Relaxed point defects in CdGa2In2P4Se (R3m)

Each is one defect in a periodic cell, named by the atoms that it adds and removes. Nearby atoms may have rearranged, and its site needn't be the most stable one. Unless it was free, the lattice is the bulk crystal's, which may come from another functional.

One Se vacancy (Cd7Ga14In14P28Se6), relaxed in r2SCAN+rVV10:
69
Lattice="8.0682 6.9872 0 -10.0852 3.4936 0 -20.1704 4.6582 16.8347" pbc="T T T"
P -1.976 3.514 2.332
P -0.007 6.944 2.331
P -8.099 7.013 2.332
P -10.088 3.495 2.474
P -6.052 3.493 2.47
P -4.033 6.984 2.475
P 4.03 6.988 2.473
In -3.992 2.351 3.332
In -6.086 5.845 3.34
In -0.004 9.272 3.332
In -1.996 5.806 3.369
In -10.077 5.851 3.36
In -8.096 9.308 3.362
In -4.038 9.315 3.401
P -8.068 2.312 5.928
P -14.101 5.834 5.928
P -10.085 5.827 5.942
P -6.062 5.824 5.939
P -8.074 9.312 5.945
P -12.097 9.322 5.956
P -4.043 9.314 5.98
Ga -12.099 4.663 6.676
Ga -8.07 4.652 6.658
Ga -6.068 8.141 6.69
Ga -14.111 8.152 6.672
Ga -10.086 8.151 6.681
Ga -2.015 8.163 6.69
Ga -8.061 11.648 6.654
P -16.131 4.66 9.044
P -12.103 4.658 9.065
P -18.152 8.147 9.053
P -14.101 8.148 9.073
P -6.073 8.136 9.086
P -10.087 8.154 9.068
P -12.104 11.667 9.086
Ga -20.168 7.028 9.818
Ga -16.126 6.987 9.774
Ga -12.071 6.968 9.818
Ga -8.105 6.964 9.817
Ga -14.12 10.481 9.782
Ga -10.086 10.492 9.779
Ga -6.056 10.473 9.779
P -16.137 6.994 12.146
P -10.087 10.478 12.15
P -12.019 6.931 12.219
P -24.199 6.985 12.15
P -20.162 7.09 12.219
P -18.247 10.433 12.218
P -14.12 10.481 12.156
In -18.171 5.825 13.036
In -14.11 5.839 13.036
In -16.16 9.338 13.038
In -12.108 9.286 13.037
In -18.144 12.791 13.035
In -14.087 12.82 13.038
In -20.172 9.316 13.503
Se -22.083 5.918 15.649
Se -18.146 5.969 15.645
Se -24.083 9.236 15.644
Se -16.268 9.36 15.648
Se -22.159 12.672 15.648
Se -18.285 12.743 15.644
Cd -21.716 8.401 16.627
Cd -18.6 8.435 16.629
Cd -20.193 11.114 16.627
Cd -26.222 8.151 16.817
Cd -24.324 11.613 16.817
Cd -16.104 11.765 16.815
Cd -22.102 15.051 16.816
